Relaxed structures: P63/mmc C(0001) on R-3m Sb(0001)

3 cells of C(0001) on 1 of Sb(0001), with [01-10] along [1-210]; the film is strained by +1.8% and +1.8% in the plane and +0.4% along its normal. The learned potential PET-MAD placed the film on the substrate, for up to three pairs of terminations. DFT then relaxed up to 6 Å on each side of the interface, with the rest of the substrate held and the rest of the film rigid, and the same atoms of each slab alone.

The interface (C24Sb8), relaxed in r2SCAN+rVV10:
32
Lattice="4.3296 0 0 -2.1648 3.7496 0 0 0 40.32" pbc="T T F"
Sb 0.001 0.005 6.779
Sb 2.168 1.255 8.28
Sb 0.005 2.503 10.6
Sb 0 0 12.089
Sb 2.165 1.25 14.351
Sb -0.014 2.508 15.856
Sb 4.302 0.015 18.1
Sb 2.127 1.271 19.61
C -0.667 1.156 23.155
C 0.775 1.154 23.157
C 1.498 2.406 23.159
C 2.94 2.404 23.159
C -0.667 3.655 23.158
C 0.775 3.653 23.156
C 2.229 1.124 26.531
C 3.671 1.122 26.532
C 0.064 2.374 26.531
C 1.506 2.372 26.531
C -0.658 3.622 26.532
C 2.229 3.624 26.531
C 0.765 1.046 29.912
C 2.208 1.046 29.913
C 0.043 2.296 29.913
C 2.93 2.296 29.912
C 0.765 3.546 29.912
C 2.208 3.546 29.913
C 2.177 1.037 33.434
C 3.62 1.037 33.435
C 0.012 2.287 33.434
C 1.455 2.287 33.435
C -0.709 3.536 33.435
C 2.177 3.536 33.434

The strained slab of P63/mmc C(0001) alone (C24), relaxed in r2SCAN+rVV10:
24
Lattice="4.3296 0 0 -2.1648 3.7496 0 0 0 24" pbc="T T F"
C 0.757 1.105 6.775
C 3.645 1.108 6.775
C 1.48 2.358 6.775
C 2.921 2.354 6.775
C -0.685 3.608 6.775
C 0.757 3.604 6.775
C 2.235 1.114 10.26
C 3.676 1.112 10.26
C 0.07 2.364 10.26
C 1.512 2.361 10.26
C -0.653 3.611 10.26
C 2.235 3.614 10.26
C 0.821 1.119 13.748
C 2.264 1.119 13.749
C -1.344 2.369 13.748
C 0.099 2.369 13.749
C -2.066 3.618 13.749
C 0.821 3.619 13.748
C 2.232 1.109 17.27
C 3.676 1.109 17.271
C 0.068 2.359 17.27
C 1.511 2.359 17.271
C -0.654 3.609 17.271
C 2.232 3.609 17.27
